Relaxed structures: R-3m Bi3Se4(0001) on Pm-3m PdCu3(111)

4 cells of Bi3Se4(0001) on 3 of PdCu3(111), with [11-20] along [1-21]; the film is strained by +3.7% and +3.7% in the plane and −6.3% along its normal. The learned potential PET-MAD placed the film on the substrate, for up to three pairs of terminations. DFT then relaxed up to 6 Å on each side of the interface, with the rest of the substrate held and the rest of the film rigid, and the same atoms of each slab alone.

The interface (12 Bi, 54 Cu, 18 Pd and 16 Se atoms), relaxed in r2SCAN+rVV10:
100
Lattice="0 8.978 0 -7.7752 -4.489 0 0 0 35.84" pbc="T T F"
Pd -5.183 -2.989 6.797
Pd -2.592 1.5 6.797
Pd 0 5.989 6.797
Cu -6.455 -0.731 6.85
Cu -3.915 -0.729 6.852
Cu -1.272 -0.731 6.85
Cu -5.184 1.469 6.85
Cu -0.001 1.469 6.85
Cu -6.506 3.76 6.852
Cu -3.863 3.759 6.85
Cu -1.323 3.76 6.852
Cu -2.592 5.958 6.85
Cu -6.471 -3.732 8.916
Cu -5.184 -1.503 8.915
Pd -2.592 -1.493 8.917
Cu -6.489 0.756 8.916
Cu -3.879 0.757 8.916
Cu -1.306 0.756 8.916
Pd -5.184 2.996 8.917
Cu -2.593 2.986 8.915
Pd 0 2.996 8.917
Cu -3.897 5.245 8.916
Cu -1.287 5.246 8.916
Cu -0.001 7.475 8.915
Pd -7.774 -4.487 11.002
Cu -6.482 -2.241 11.014
Cu -3.888 -2.243 11.012
Pd -5.183 0.002 11.002
Cu -2.592 0 11.013
Cu -6.48 2.246 11.012
Cu -3.89 2.248 11.014
Cu -1.296 2.246 11.012
Cu -5.183 4.489 11.013
Pd -2.591 4.491 11.002
Cu 0 4.489 11.013
Cu -1.298 6.737 11.014
Cu -3.891 -0.751 13.115
Cu -6.484 -0.749 13.11
Pd -7.77 1.491 13.131
Cu -5.183 1.48 13.111
Pd -2.594 1.489 13.117
Cu -0.007 1.491 13.098
Cu -6.481 3.736 13.103
Cu -3.889 3.737 13.108
Cu -1.304 3.738 13.102
Pd -5.18 5.982 13.111
Cu -2.591 5.987 13.115
Cu -1.295 8.226 13.11
Cu -6.504 -3.751 15.183
Cu -5.192 -1.497 15.22
Pd -2.603 -1.491 15.218
Cu -3.892 0.735 15.242
Cu -1.309 0.735 15.224
Pd -5.202 2.977 15.199
Cu -2.611 3 15.21
Pd -0.026 2.984 15.203
Cu -3.875 5.218 15.217
Cu -1.324 5.22 15.219
Cu -0.011 7.49 15.229
Cu -6.464 0.729 15.259
Cu -6.502 -2.256 17.246
Cu -5.182 4.494 17.242
Cu -7.77 -0.021 17.264
Cu -3.949 2.248 17.29
Cu -1.367 2.193 17.285
Pd -7.768 4.474 17.349
Cu -3.916 6.667 17.273
Cu -1.269 6.714 17.276
Pd -5.186 -0.053 17.418
Cu -2.586 -0.048 17.419
Cu -6.492 2.236 17.354
Pd -2.599 4.455 17.42
Se -2.772 1.809 19.342
Se -3.678 -1.319 19.433
Se -0.828 4.871 19.438
Se -6.83 -3.162 19.452
Bi -4.108 4.963 19.738
Bi -5.713 1.194 19.799
Bi -0.335 7.728 19.781
Bi -0.82 2.662 21.224
Se -5.998 -1.752 22.899
Se -2.031 0.488 22.893
Se -5.936 2.724 22.933
Se -2.07 4.917 22.927
Bi -7.257 -4.036 24.388
Bi -3.369 -1.792 24.388
Bi -7.257 0.453 24.388
Bi -3.369 2.697 24.388
Se -4.665 0.453 25.92
Se -0.777 2.698 25.92
Se -4.665 4.942 25.92
Se -0.777 7.187 25.92
Bi -5.957 -1.789 27.805
Bi -2.07 0.455 27.805
Bi -5.957 2.7 27.805
Bi -2.07 4.944 27.805
Se -7.256 -4.033 29.091
Se -3.369 -1.788 29.091
Se -7.256 0.456 29.091
Se -3.369 2.701 29.091

The strained slab of R-3m Bi3Se4(0001) alone (12 Bi and 16 Se atoms), relaxed in r2SCAN+rVV10:
28
Lattice="0 8.978 0 -7.7752 -4.489 0 0 0 23.04" pbc="T T F"
Se -7.218 -4.051 6.81
Se -3.33 -1.807 6.81
Se -7.218 0.438 6.81
Se -3.33 2.682 6.81
Bi -4.686 0.334 8.107
Bi -0.799 2.579 8.107
Bi -4.686 4.823 8.107
Bi -0.799 7.068 8.107
Se -5.912 -1.789 9.987
Se -2.024 0.455 9.987
Se -5.912 2.7 9.987
Se -2.024 4.944 9.987
Bi -7.254 -4.115 11.517
Bi -3.367 -1.87 11.517
Bi -7.254 0.374 11.517
Bi -3.367 2.619 11.517
Se -4.662 0.375 13.049
Se -0.775 2.619 13.049
Se -4.662 4.864 13.049
Se -0.775 7.108 13.049
Bi -5.955 -1.867 14.934
Bi -2.067 0.377 14.934
Bi -5.955 2.622 14.934
Bi -2.067 4.866 14.934
Se -7.254 -4.111 16.22
Se -3.367 -1.867 16.22
Se -7.254 0.378 16.22
Se -3.367 2.622 16.22
